Relaxed structures from a DFT study of vanadium (V, which isn't a vacancy) on Si's site in SiC (P63mc)

They can include metastable forms and reference structures, such as a clean host or a free molecule. Learned potentials proposed many of the starting structures, and made any amorphous part.

A periodic cell (C80Si79V, charge -1, net moment 2 μB), relaxed in HSE06:
160
Lattice="-6.1558 10.6622 0 7.6948 -2.6655 -10.0772 -12.3116 -5.3311 0" pbc="T T T"
Si 0 -5.335 -10.072
Si -1.542 -2.664 -10.072
Si 4.618 -2.663 -10.075
Si -6.156 0 -10.059
Si -0.001 0 -10.074
Si 3.081 -0.001 -10.075
Si -3.079 5.33 -10.075
C -6.156 -5.332 -8.191
C -3.08 -5.332 -8.192
C -7.697 -2.675 -8.202
C -4.617 -2.675 -8.202
C -1.542 -2.667 -8.183
C 1.539 -2.667 -8.189
C 4.619 -2.666 -8.186
C -9.244 0.003 -8.202
C -6.156 0 -8.162
C -3.068 0.004 -8.202
C 0.004 0.003 -8.186
C 3.079 -0.001 -8.187
C -10.774 2.665 -8.19
C -7.703 2.67 -8.202
C -4.609 2.672 -8.201
C -1.537 2.667 -8.189
C 1.54 2.666 -8.187
C -6.159 5.329 -8.183
C -3.075 5.333 -8.186
C -0.003 5.332 -8.191
Si -4.617 -6.22 -7.558
Si -6.156 -3.552 -7.559
Si -3.081 -3.557 -7.554
Si -0.001 -3.555 -7.556
Si -7.72 -0.903 -7.555
Si -4.592 -0.902 -7.555
Si -1.536 -0.886 -7.554
Si 1.541 -0.891 -7.557
Si 4.618 -0.888 -7.557
Si -9.232 1.775 -7.559
Si -6.155 1.805 -7.555
Si -3.079 1.777 -7.56
Si 0.001 1.778 -7.556
Si 3.078 1.774 -7.554
Si -7.699 4.441 -7.554
Si -4.614 4.445 -7.554
Si -1.54 4.444 -7.556
Si 1.536 4.445 -7.556
Si -3.077 7.11 -7.557
Si 0 7.108 -7.556
C -7.691 -6.219 -5.662
C -9.248 -3.581 -5.661
C -6.156 -3.554 -5.665
C -3.07 -3.573 -5.661
C -7.826 -0.964 -5.713
C -4.489 -0.959 -5.713
C -10.804 -0.887 -5.662
C -1.509 -0.887 -5.661
C 1.545 -0.897 -5.662
C -12.313 1.777 -5.662
C -9.235 1.776 -5.665
C -3.077 1.778 -5.666
C 0 1.777 -5.662
C -6.154 1.923 -5.713
C -10.774 4.441 -5.663
C -1.547 4.445 -5.662
C -7.709 4.458 -5.661
C -4.602 4.468 -5.661
C -6.154 7.107 -5.662
C -3.072 7.117 -5.662
V -6.157 -0.001 -5.1
Si -6.154 -5.327 -5.041
Si -7.714 -2.673 -5.046
Si -4.601 -2.668 -5.046
Si -1.539 -2.666 -5.043
Si -9.251 -0.013 -5.046
Si -3.062 -0.011 -5.047
Si 0.012 -0.001 -5.041
Si 3.076 -0.011 -5.039
Si -13.847 2.67 -5.039
Si -10.77 2.664 -5.04
Si -7.69 2.68 -5.046
Si -4.619 2.685 -5.047
Si -1.543 2.664 -5.042
Si 1.537 2.665 -5.043
Si -9.234 5.331 -5.038
Si -6.158 5.33 -5.043
Si -3.076 5.343 -5.038
Si -0.013 5.331 -5.038
Si -4.617 7.994 -5.04
C -10.772 -2.665 -3.152
C -3.075 0.001 -3.15
C 0.003 0.001 -3.151
C -4.615 2.668 -3.15
C -1.539 2.666 -3.152
C -6.157 5.33 -3.151
C -7.696 7.997 -3.152
C -9.233 -5.335 -3.148
C -7.696 -2.668 -3.149
C -4.617 -2.667 -3.15
C -12.315 0.002 -3.148
C -9.237 0 -3.149
C -13.85 2.667 -3.149
C -10.773 2.666 -3.149
C -7.696 2.666 -3.149
C -12.311 5.331 -3.149
C -9.235 5.33 -3.149
C -3.076 5.334 -3.148
C -4.617 7.996 -3.149
C -6.156 0 -3.049
Si -10.772 -4.442 -2.522
Si -7.695 -4.44 -2.52
Si -12.312 -1.778 -2.523
Si -9.23 -1.775 -2.521
Si -6.157 -1.768 -2.511
Si -3.082 -1.774 -2.523
Si -13.851 0.891 -2.515
Si -10.771 0.887 -2.52
Si -7.687 0.883 -2.511
Si -4.625 0.884 -2.513
Si -1.541 0.887 -2.522
Si -6.156 3.549 -2.522
Si -15.388 3.552 -2.516
Si -12.311 3.555 -2.517
Si -9.23 3.553 -2.521
Si -3.08 3.552 -2.522
Si -10.771 6.224 -2.521
Si -7.696 6.219 -2.522
Si -4.619 6.218 -2.521
Si -6.158 8.886 -2.523
C -10.774 -4.442 -0.629
C -12.312 -1.779 -0.63
C -9.233 -1.777 -0.622
C -6.157 -1.79 -0.608
C -13.851 0.891 -0.621
C -10.775 0.889 -0.625
C -7.706 0.894 -0.608
C -4.606 0.894 -0.61
C -1.537 0.889 -0.625
C -15.389 3.552 -0.622
C -12.313 3.554 -0.622
C -9.232 3.557 -0.626
C -6.155 3.553 -0.623
C -3.076 3.553 -0.628
C -13.852 6.217 -0.625
C -10.77 6.22 -0.627
C -7.694 6.22 -0.625
C -4.618 6.219 -0.627
C -9.235 8.887 -0.625
C -6.159 8.887 -0.63
Si -10.772 -2.665 -0.002
Si -12.312 -0.003 -0.004
Si -6.156 -0.001 -0.009
Si 0 0.001 -0.003
Si -10.769 2.667 -0.004
Si -1.538 2.665 -0.003
Si -15.392 5.332 -0.004
Si -12.308 5.333 -0.004
Si -9.233 5.332 -0.001
Si -6.155 5.33 0
Si -3.078 5.327 -0.004
Si -7.697 7.998 -0.003
Si -4.621 7.998 -0.004

A periodic cell (C80Si79V, net moment 1 μB), relaxed in HSE06:
160
Lattice="-6.1558 10.6622 0 7.6948 -2.6655 -10.0772 -12.3116 -5.3311 0" pbc="T T T"
Si -1.541 -2.664 -10.075
Si -6.156 0.001 -10.074
Si -0.001 0.003 -10.075
C -6.155 -5.333 -8.19
C -3.078 -5.333 -8.19
C -7.696 -2.674 -8.196
C -4.617 -2.674 -8.197
C -1.54 -2.666 -8.186
C 1.539 -2.666 -8.191
C 4.618 -2.666 -8.188
C -9.24 0.002 -8.197
C -6.156 0 -8.173
C -3.072 0.003 -8.196
C 0.001 0.002 -8.187
C 3.078 -0.002 -8.188
C -10.773 2.665 -8.189
C -7.698 2.667 -8.19
C -4.614 2.668 -8.19
C -1.538 2.667 -8.188
C 1.539 2.665 -8.188
C -6.156 5.331 -8.187
C -3.077 5.333 -8.189
C -0.001 5.331 -8.19
Si -4.617 -6.221 -7.558
Si -6.156 -3.557 -7.56
Si -3.078 -3.558 -7.557
Si 0 -3.554 -7.558
Si -7.712 -0.9 -7.571
Si -4.6 -0.9 -7.572
Si -1.537 -0.888 -7.558
Si 1.539 -0.89 -7.558
Si 4.617 -0.89 -7.558
Si -9.235 1.776 -7.559
Si -6.156 1.791 -7.561
Si -3.077 1.777 -7.559
Si 0 1.778 -7.557
Si 3.077 1.773 -7.557
Si -7.696 4.444 -7.556
Si -4.615 4.447 -7.556
Si -1.54 4.444 -7.558
Si 1.536 4.443 -7.558
Si -3.078 7.11 -7.558
Si 0 7.107 -7.558
C -7.694 -6.222 -5.663
C -9.242 -3.572 -5.663
C -6.156 -3.563 -5.664
C -3.073 -3.566 -5.663
C -10.783 -0.889 -5.663
C -7.762 -0.945 -5.698
C -4.551 -0.941 -5.7
C -1.53 -0.888 -5.663
C 1.539 -0.894 -5.663
C -12.313 1.776 -5.662
C -9.235 1.775 -5.663
C -3.076 1.778 -5.664
C 0.001 1.777 -5.663
C -6.154 1.872 -5.675
C -10.773 4.439 -5.663
C -1.541 4.444 -5.663
C -7.701 4.453 -5.661
C -4.608 4.46 -5.661
C -6.156 7.109 -5.663
C -3.075 7.113 -5.663
V -6.157 0.007 -5.09
Si -6.156 -5.337 -5.039
Si -7.705 -2.689 -5.038
Si -4.61 -2.684 -5.038
Si -1.539 -2.667 -5.041
Si -9.244 -0.003 -5.038
Si -3.068 -0.001 -5.039
Si 0.005 0 -5.04
Si 3.075 -0.01 -5.039
Si -10.775 2.664 -5.039
Si -7.708 2.683 -5.034
Si -4.602 2.687 -5.034
Si -1.536 2.666 -5.04
Si 1.539 2.663 -5.04
Si -9.236 5.33 -5.037
Si -6.156 5.334 -5.039
Si -3.073 5.34 -5.038
Si -0.005 5.331 -5.038
Si -4.617 7.995 -5.039
Si -1.538 7.997 -5.039
C -10.771 -2.666 -3.151
C -3.076 0.001 -3.151
C 0.002 0.001 -3.151
C -1.538 2.666 -3.151
C -6.157 5.332 -3.15
C -7.696 7.997 -3.151
C -9.233 -5.333 -3.149
C -7.696 -2.668 -3.149
C -4.617 -2.666 -3.149
C -12.313 0 -3.149
C -9.236 0 -3.15
C -6.157 0.018 -3.104
C -13.85 2.666 -3.149
C -10.773 2.666 -3.149
C -7.7 2.672 -3.146
C -4.612 2.673 -3.147
C -12.312 5.331 -3.149
C -9.236 5.333 -3.148
C -3.076 5.335 -3.149
C -4.617 7.997 -3.15
Si -10.772 -4.443 -2.52
Si -7.695 -4.444 -2.517
Si -12.311 -1.778 -2.521
Si -9.234 -1.777 -2.519
Si -6.157 -1.775 -2.523
Si -3.079 -1.776 -2.52
Si -13.85 0.891 -2.517
Si -10.775 0.888 -2.519
Si -7.703 0.895 -2.512
Si -4.61 0.895 -2.514
Si -1.536 0.889 -2.52
Si -15.389 3.553 -2.518
Si -12.313 3.554 -2.518
Si -9.236 3.558 -2.516
Si -6.156 3.556 -2.518
Si -3.075 3.558 -2.518
Si -10.774 6.22 -2.517
Si -7.696 6.221 -2.519
Si -4.617 6.22 -2.52
Si -6.157 8.886 -2.521
C -10.773 -4.443 -0.625
C -12.311 -1.779 -0.628
C -9.234 -1.776 -0.624
C -6.157 -1.777 -0.624
C -13.851 0.89 -0.622
C -10.774 0.889 -0.625
C -7.701 0.894 -0.616
C -4.611 0.893 -0.618
C -1.538 0.888 -0.625
C -15.39 3.554 -0.623
C -12.312 3.555 -0.622
C -9.234 3.558 -0.624
C -6.155 3.554 -0.623
C -3.076 3.554 -0.625
C -13.851 6.219 -0.623
C -10.773 6.221 -0.623
C -7.695 6.221 -0.624
C -4.617 6.219 -0.625
C -9.234 8.887 -0.625
C -6.158 8.886 -0.627
Si -10.773 -2.666 -0.002
Si -7.695 -2.665 0
Si -12.312 -0.003 -0.005
Si -6.156 0.003 -0.005
Si -3.076 0.001 0.001
Si 0 0 -0.002
Si -10.771 2.667 -0.004
Si -4.615 2.667 0.001
Si -1.538 2.665 -0.002
Si -15.391 5.331 -0.002
Si -12.311 5.333 -0.001
Si -9.234 5.333 0
Si -6.156 5.331 -0.001
Si -3.078 5.329 -0.004
Si -10.773 7.998 -0.001
Si -7.696 7.998 -0.002
Si -4.62 7.997 -0.005

A periodic cell (C80Si79V, charge +1), relaxed in HSE06:
160
Lattice="-6.1558 10.6622 0 7.6948 -2.6655 -10.0772 -12.3116 -5.3311 0" pbc="T T T"
C -6.155 -5.329 -8.19
C -3.078 -5.33 -8.19
C -7.693 -2.666 -8.19
C -4.616 -2.665 -8.19
C -1.538 -2.665 -8.189
C 1.538 -2.664 -8.189
C 4.617 -2.66 -8.189
C -9.233 0 -8.189
C -6.157 -0.001 -8.19
C -3.079 -0.001 -8.189
C 0 -0.001 -8.189
C 3.079 0.001 -8.19
C -1.539 2.641 -8.195
C -10.773 2.667 -8.189
C -7.698 2.665 -8.189
C -4.623 2.663 -8.189
C 1.544 2.663 -8.189
C -6.158 5.331 -8.189
C -3.099 5.343 -8.195
C 0.021 5.343 -8.195
Si -4.617 -6.214 -7.557
Si -6.154 -3.553 -7.558
Si -3.078 -3.553 -7.558
Si -0.002 -3.553 -7.556
Si -7.691 -0.891 -7.556
Si -4.621 -0.892 -7.557
Si -1.539 -0.89 -7.556
Si 1.542 -0.886 -7.555
Si 4.619 -0.879 -7.557
Si -9.234 1.778 -7.555
Si -6.165 1.772 -7.557
Si 3.087 1.774 -7.557
Si -7.7 4.441 -7.557
V -1.539 4.443 -7.554
Si -3.103 1.764 -7.547
Si 0.024 1.765 -7.547
Si -4.641 4.428 -7.547
Si 1.562 4.428 -7.547
Si -3.077 7.135 -7.547
Si -0.001 7.136 -7.547
C -7.695 -6.218 -5.663
C -9.233 -3.554 -5.663
C -6.156 -3.554 -5.664
C -3.078 -3.553 -5.664
C -10.766 -0.889 -5.66
C -7.693 -0.889 -5.663
C -4.618 -0.89 -5.663
C -1.539 -0.888 -5.662
C 1.54 -0.888 -5.663
C -12.31 1.784 -5.66
C -9.234 1.777 -5.662
C -6.157 1.776 -5.663
C -3.082 1.773 -5.66
C 0.004 1.773 -5.66
C -10.773 4.445 -5.663
C -7.697 4.442 -5.663
C -4.623 4.441 -5.66
C -1.539 4.443 -5.653
C -6.156 7.108 -5.662
C -3.08 7.114 -5.66
Si -9.233 -5.33 -5.037
Si -6.156 -5.329 -5.04
Si -10.766 -2.668 -5.032
Si -7.693 -2.666 -5.038
Si -4.618 -2.667 -5.042
Si -1.541 -2.666 -5.041
Si -12.283 0.017 -5.036
Si -9.225 0.002 -5.035
Si -6.156 -0.001 -5.038
Si -3.081 -0.008 -5.037
Si 0.001 -0.007 -5.035
Si -1.539 2.634 -5.036
Si -13.85 2.673 -5.032
Si -10.767 2.673 -5.036
Si -7.695 2.666 -5.038
Si -4.623 2.662 -5.033
Si -9.235 5.333 -5.041
Si -6.165 5.333 -5.037
Si -3.106 5.347 -5.036
Si -4.623 8.002 -5.035
C -4.618 -2.665 -3.151
C -12.312 0 -3.154
C -3.079 0.001 -3.15
C -1.539 2.667 -3.154
C -12.313 5.331 -3.151
C -9.234 5.331 -3.151
C -6.156 5.331 -3.15
C -3.077 5.331 -3.154
C -7.695 7.997 -3.151
C -9.234 -5.331 -3.149
C -10.772 -2.666 -3.148
C -7.695 -2.666 -3.149
C -9.233 0 -3.148
C -6.156 0 -3.149
C 0 0 -3.149
C -13.851 2.667 -3.149
C -10.773 2.667 -3.149
C -7.695 2.666 -3.149
C -4.618 2.665 -3.149
C -4.617 7.997 -3.149
Si -10.772 -4.443 -2.517
Si -7.696 -4.442 -2.519
Si -12.309 -1.778 -2.52
Si -9.232 -1.777 -2.518
Si -6.157 -1.777 -2.524
Si -3.079 -1.776 -2.527
Si -13.85 0.891 -2.52
Si -10.769 0.891 -2.518
Si -7.694 0.889 -2.518
Si -4.618 0.888 -2.519
Si -1.539 0.886 -2.519
Si -15.39 3.556 -2.518
Si -12.312 3.556 -2.519
Si -9.233 3.554 -2.523
Si -6.157 3.554 -2.519
Si -3.08 3.553 -2.52
Si -10.776 6.219 -2.528
Si -7.694 6.219 -2.527
Si -4.62 6.222 -2.519
Si -6.156 8.886 -2.522
C -10.773 -4.443 -0.624
C -12.311 -1.776 -0.627
C -9.233 -1.777 -0.623
C -6.157 -1.776 -0.624
C -13.85 0.888 -0.627
C -10.773 0.889 -0.625
C -7.695 0.889 -0.623
C -4.617 0.889 -0.624
C -1.539 0.89 -0.625
C -15.391 3.554 -0.623
C -12.312 3.554 -0.624
C -9.234 3.554 -0.624
C -6.156 3.554 -0.624
C -3.077 3.555 -0.627
C -13.851 6.219 -0.624
C -10.775 6.218 -0.629
C -7.693 6.219 -0.629
C -4.616 6.219 -0.625
C -9.234 8.888 -0.629
C -6.156 8.886 -0.623
Si -10.773 -2.665 -0.002
Si -7.697 -2.667 -0.002
Si -12.312 0 -0.002
Si -9.234 0 -0.001
Si -6.156 0.002 -0.003
Si -3.078 0.006 -0.004
Si 0 0.003 -0.002
Si -13.852 2.665 -0.002
Si -10.775 2.665 -0.003
Si -7.693 2.665 -0.002
Si -4.616 2.667 -0.002
Si -1.538 2.668 -0.002
Si -15.391 5.331 -0.001
Si -12.317 5.329 -0.004
Si -9.234 5.334 -0.031
Si -6.151 5.329 -0.004
Si -3.076 5.331 -0.002
Si -10.771 7.996 -0.031
Si -7.697 7.996 -0.03
Si -4.615 7.995 -0.002

A periodic cell (C80Si79V, charge +1), relaxed in HSE06:
160
Lattice="-6.1558 10.6622 0 7.6948 -2.6655 -10.0772 -12.3116 -5.3311 0" pbc="T T T"
C -6.156 -5.332 -8.189
C -3.078 -5.331 -8.189
C -7.695 -2.668 -8.188
C -4.617 -2.668 -8.188
C -1.538 -2.665 -8.19
C 1.539 -2.666 -8.194
C 4.616 -2.666 -8.191
C -9.236 0.001 -8.188
C -6.156 0 -8.187
C -3.076 0.001 -8.188
C 0 -0.001 -8.191
C 3.078 -0.001 -8.191
C -10.773 2.666 -8.189
C -7.697 2.666 -8.188
C -4.615 2.666 -8.188
C -1.538 2.666 -8.189
C 1.539 2.665 -8.189
C -6.155 5.331 -8.19
C -3.078 5.331 -8.191
C 0 5.331 -8.189
Si -4.617 -6.22 -7.559
Si -6.156 -3.559 -7.561
Si -3.075 -3.556 -7.56
Si 0.001 -3.554 -7.56
Si -7.702 -0.893 -7.584
Si -4.61 -0.893 -7.584
Si -1.535 -0.89 -7.56
Si 1.539 -0.89 -7.56
Si 4.616 -0.89 -7.559
Si -9.238 1.779 -7.561
Si -6.156 1.785 -7.584
Si -3.074 1.779 -7.56
Si 0.001 1.777 -7.559
Si 3.075 1.774 -7.56
Si -7.695 4.445 -7.56
Si -4.616 4.446 -7.56
Si -1.539 4.444 -7.559
Si 1.535 4.441 -7.56
Si -3.078 7.109 -7.56
Si -0.002 7.108 -7.559
C -7.696 -6.222 -5.664
C -9.236 -3.558 -5.664
C -6.156 -3.56 -5.664
C -3.075 -3.556 -5.664
C -10.776 -0.889 -5.664
C -7.727 -0.908 -5.673
C -4.584 -0.907 -5.674
C -1.535 -0.889 -5.664
C 1.539 -0.89 -5.665
C -12.314 1.777 -5.664
C -9.239 1.78 -5.664
C -6.156 1.814 -5.674
C -3.072 1.78 -5.664
C 0.002 1.777 -5.664
C -10.773 4.442 -5.663
C -7.695 4.445 -5.664
C -4.616 4.446 -5.664
C -1.539 4.444 -5.664
C -6.156 7.108 -5.665
C -3.079 7.108 -5.665
V -6.156 0 -5.076
Si -6.158 -5.341 -5.038
Si -7.695 -2.696 -5.029
Si -4.617 -2.695 -5.029
Si -1.536 -2.667 -5.038
Si -9.26 0.014 -5.029
Si -3.051 0.015 -5.029
Si 0.006 0.001 -5.038
Si 3.077 -0.007 -5.039
Si -10.782 2.669 -5.038
Si -7.72 2.68 -5.029
Si -4.591 2.681 -5.029
Si -1.53 2.671 -5.038
Si 1.538 2.664 -5.038
Si -9.237 5.329 -5.037
Si -6.155 5.334 -5.038
Si -3.074 5.335 -5.039
Si -0.005 5.334 -5.038
Si -4.617 7.996 -5.04
Si -1.542 7.996 -5.04
C -9.235 -5.333 -3.15
C -10.772 -2.666 -3.15
C -6.156 0 -3.154
C 0.002 0 -3.15
C -13.852 2.665 -3.15
C -6.156 5.331 -3.151
C -3.078 5.332 -3.15
C -7.694 7.996 -3.151
C -4.618 7.996 -3.151
C -7.698 -2.671 -3.149
C -4.614 -2.67 -3.149
C -12.313 0 -3.15
C -9.239 0 -3.149
C -3.072 0 -3.149
C -10.774 2.666 -3.15
C -7.697 2.67 -3.149
C -4.614 2.67 -3.149
C -1.537 2.666 -3.15
C -12.312 5.33 -3.15
C -9.234 5.331 -3.15
Si -7.697 -4.451 -2.516
Si -10.772 -4.444 -2.519
Si -12.311 -1.776 -2.518
Si -9.238 -1.78 -2.517
Si -6.156 -1.803 -2.52
Si -3.073 -1.78 -2.517
Si -13.852 0.889 -2.52
Si -10.781 0.891 -2.516
Si -7.717 0.901 -2.52
Si -4.594 0.901 -2.52
Si -1.53 0.891 -2.515
Si -15.391 3.552 -2.521
Si -12.314 3.553 -2.52
Si -9.24 3.558 -2.515
Si -6.155 3.559 -2.517
Si -3.071 3.56 -2.516
Si -10.772 6.212 -2.515
Si -7.694 6.22 -2.518
Si -4.617 6.221 -2.52
Si -6.154 8.885 -2.519
C -10.773 -4.443 -0.624
C -12.311 -1.778 -0.624
C -9.234 -1.777 -0.625
C -6.156 -1.777 -0.63
C -13.851 0.888 -0.624
C -10.773 0.889 -0.623
C -7.694 0.888 -0.63
C -4.617 0.888 -0.63
C -1.538 0.889 -0.624
C -15.391 3.554 -0.625
C -12.312 3.554 -0.624
C -9.234 3.554 -0.623
C -6.156 3.554 -0.626
C -3.077 3.554 -0.624
C -13.851 6.218 -0.623
C -10.772 6.219 -0.623
C -7.695 6.219 -0.625
C -4.617 6.219 -0.625
C -9.233 8.885 -0.626
C -6.156 8.885 -0.625
Si -10.773 -2.666 -0.001
Si -7.697 -2.667 -0.002
Si -12.312 -0.002 -0.005
Si -9.235 -0.002 -0.002
Si -6.156 0 -0.004
Si -3.076 -0.001 -0.002
Si 0 -0.001 -0.001
Si -13.851 2.665 -0.013
Si -10.772 2.666 -0.004
Si -7.694 2.668 -0.002
Si -4.617 2.667 -0.002
Si -1.538 2.665 0
Si -15.392 5.331 -0.005
Si -12.311 5.331 -0.004
Si -9.232 5.332 0
Si -6.156 5.332 -0.001
Si -3.079 5.33 -0.005
Si -10.77 7.996 -0.002
Si -7.694 7.996 -0.001
Si -4.619 7.996 -0.006

A periodic cell (C80Si79V, net moment 1 μB), relaxed in HSE06:
160
Lattice="-6.1558 10.6622 0 7.6948 -2.6655 -10.0772 -12.3116 -5.3311 0" pbc="T T T"
Si -0.001 -5.334 -10.076
Si -1.542 -2.665 -10.075
Si -6.157 -0.001 -10.075
C -6.156 -5.331 -8.19
C -3.079 -5.331 -8.19
C -7.696 -2.669 -8.191
C -4.617 -2.671 -8.197
C -1.54 -2.666 -8.187
C 1.539 -2.666 -8.191
C 4.617 -2.665 -8.19
C -9.238 0.001 -8.191
C -6.156 0 -8.174
C -3.07 0.004 -8.197
C 0.003 0.002 -8.189
C 3.078 -0.002 -8.191
C -10.773 2.666 -8.19
C -7.7 2.668 -8.197
C -4.61 2.671 -8.197
C -1.537 2.667 -8.19
C 1.54 2.666 -8.188
C -6.157 5.33 -8.187
C -3.076 5.333 -8.189
C -0.001 5.332 -8.19
Si -4.617 -6.22 -7.559
Si -6.155 -3.555 -7.56
Si -3.078 -3.556 -7.558
Si 0 -3.554 -7.558
Si -7.708 -0.896 -7.562
Si -4.598 -0.897 -7.572
Si -1.534 -0.887 -7.558
Si 1.54 -0.89 -7.559
Si 4.617 -0.889 -7.559
Si -9.234 1.778 -7.56
Si -6.154 1.797 -7.572
Si -3.075 1.779 -7.561
Si 0.001 1.778 -7.558
Si 3.076 1.773 -7.557
Si -7.696 4.443 -7.558
Si -4.614 4.446 -7.558
Si -1.539 4.444 -7.558
Si 1.535 4.443 -7.557
Si -3.077 7.11 -7.559
Si -0.001 7.109 -7.559
C -7.692 -6.219 -5.664
C -9.243 -3.571 -5.662
C -6.155 -3.555 -5.664
C -3.074 -3.56 -5.663
C -10.792 -0.888 -5.662
C -7.779 -0.937 -5.676
C -4.536 -0.917 -5.7
C -1.52 -0.887 -5.664
C 1.542 -0.894 -5.664
C -12.312 1.778 -5.663
C -9.235 1.778 -5.664
C -3.07 1.782 -5.665
C 0.002 1.777 -5.663
C -6.14 1.862 -5.7
C -10.772 4.443 -5.663
C -7.699 4.448 -5.663
C -1.542 4.445 -5.663
C -4.607 4.459 -5.664
C -6.155 7.107 -5.664
C -3.075 7.113 -5.664
V -6.163 -0.004 -5.091
Si -6.154 -5.333 -5.04
Si -7.706 -2.689 -5.035
Si -4.611 -2.671 -5.039
Si -1.536 -2.665 -5.041
Si -9.259 0.002 -5.035
Si -3.054 0.003 -5.039
Si 0.01 0 -5.04
Si 3.076 -0.01 -5.039
Si -13.849 2.668 -5.04
Si -10.774 2.667 -5.04
Si -7.698 2.673 -5.039
Si -4.602 2.685 -5.039
Si -1.535 2.669 -5.041
Si 1.537 2.664 -5.04
Si -9.234 5.331 -5.039
Si -6.155 5.332 -5.041
Si -3.074 5.34 -5.039
Si -0.009 5.333 -5.038
Si -4.617 7.995 -5.04
C -10.773 -2.666 -3.151
C -4.616 -2.667 -3.151
C -3.076 0.001 -3.151
C 0.001 0 -3.151
C -7.696 2.667 -3.151
C -4.615 2.667 -3.151
C -1.539 2.666 -3.151
C -9.234 5.331 -3.151
C -6.156 5.33 -3.151
C -7.695 7.997 -3.152
C -4.618 7.995 -3.15
C -9.235 -5.335 -3.149
C -7.698 -2.673 -3.147
C -12.316 0.001 -3.149
C -9.242 0.001 -3.147
C -6.172 -0.009 -3.105
C -13.851 2.666 -3.15
C -10.774 2.666 -3.15
C -12.312 5.33 -3.15
C -3.078 5.333 -3.149
Si -10.773 -4.443 -2.52
Si -7.697 -4.447 -2.517
Si -12.312 -1.777 -2.521
Si -9.235 -1.778 -2.518
Si -6.158 -1.787 -2.514
Si -3.078 -1.777 -2.521
Si -13.852 0.89 -2.518
Si -10.778 0.889 -2.517
Si -7.704 0.892 -2.514
Si -4.618 0.888 -2.525
Si -1.537 0.889 -2.519
Si -15.391 3.551 -2.519
Si -12.313 3.554 -2.519
Si -9.234 3.556 -2.52
Si -6.156 3.554 -2.52
Si -3.077 3.555 -2.519
Si -10.771 6.219 -2.52
Si -7.695 6.22 -2.521
Si -4.618 6.219 -2.52
Si -6.156 8.885 -2.521
C -10.774 -4.442 -0.627
C -12.312 -1.779 -0.627
C -9.234 -1.777 -0.623
C -6.157 -1.785 -0.618
C -13.852 0.889 -0.622
C -10.775 0.889 -0.624
C -7.702 0.891 -0.618
C -4.617 0.888 -0.626
C -1.539 0.889 -0.625
C -15.39 3.552 -0.623
C -12.313 3.554 -0.623
C -9.232 3.556 -0.627
C -6.156 3.554 -0.625
C -3.077 3.554 -0.625
C -13.852 6.217 -0.624
C -10.771 6.22 -0.627
C -7.694 6.22 -0.626
C -4.618 6.219 -0.625
C -9.235 8.885 -0.626
C -6.157 8.886 -0.626
Si -10.773 -2.666 -0.002
Si -12.313 -0.003 -0.005
Si -6.158 -0.002 -0.006
Si -3.078 0 -0.003
Si 0 0 -0.002
Si -10.77 2.667 -0.005
Si -7.695 2.667 0
Si -4.617 2.665 -0.002
Si -1.539 2.665 -0.002
Si -15.393 5.331 -0.005
Si -12.309 5.333 -0.005
Si -9.232 5.332 -0.002
Si -6.156 5.331 -0.001
Si -3.079 5.33 -0.002
Si -10.772 7.996 0
Si -7.696 7.997 -0.002
Si -4.619 7.996 -0.003
